Trigonal BaLaZn3In from first principles

This crystal was derived from BaLaZn4 (P6/mmm; itself a constructed crystal) by replacing 25% of the Zn by In in an ordered pattern.

Method
Our DFT code relaxed the cell in r2SCAN, with our DFT code's soft PAW datasets, plane waves to 500 eV, Gaussian smearing of 0.1 eV. A copy was also relaxed with the hybrid HSE06 (our DFT code), PBEsol (our DFT code) and the machine-learned potential MACE-MPA-0.

Computing times, on virtual CPUs of a shared AMD EPYC server
Method | k-points | One run
r2SCAN (our DFT code) | 9×9×5 | 59 s on 1 CPU
r2SCAN (VASP) | 9×9×5 | not given
PBEsol (our DFT code) | 9×9×5 | 41 s on 1 CPU
r2SCAN+SOC (our DFT code) | 9×9×5 | 1.7 min on 2 CPUs
HSE06 (our DFT code) | 7×7×4 | 56 s on 4 CPUs
HSE12 (our DFT code) | 7×7×4 | 77 s on 4 CPUs
MACE-MPA-0 | n/a | under 1 s on 1 CPU
One run is the wall time to compute the 6-atom cell from scratch, at fixed geometry with those k-points, plus any analysis of its bands, orbitals and charges, which differs between methods.

HSE06 tends to make a metal's bands too wide and its moments too large, so a GGA is often nearer to measurement. The density of states is a broadened average over interpolated bands, and can be 20% or more from the value at the Fermi level itself.

Structure
Trigonal, P3m1 (No. 156), with a = 4.798 Å, c = 8.182 Å
In 1b (1/3, 2/3, 0.295)
Zn 1c (2/3, 1/3, 0.697), 1c (2/3, 1/3, 0.311), 1b (1/3, 2/3, 0.696)
Ba 1a (0, 0, 0.986)
La 1a (0, 0, 0.514)

Properties
Property | r2SCAN | HSE06 | PBEsol | MACE-MPA-0
Formation energy (eV/atom) | −0.413 | −0.401 | −0.336 | −0.371
Volume per atom (Å³) | 27.19 | 27.91 | 25.89 | 27.58
Bulk modulus (GPa) | n/a | 39 | 40 | 36
Density of states within 0.4 eV of E_F (states/eV per atom) | 0.67 | 0.58 | 0.73 | n/a
Shear modulus (GPa) | n/a | n/a | 16 | 21
Debye temperature from elasticity (K) | n/a | n/a | 183 | 208

It has no band gap in r2SCAN. It has none in HSE06 or HSE12 either. r2SCAN-L in the program VASP has no result, as it failed a test of convergence.

Stability
At 0 K, r2SCAN finds no imaginary vibration at the zone centre.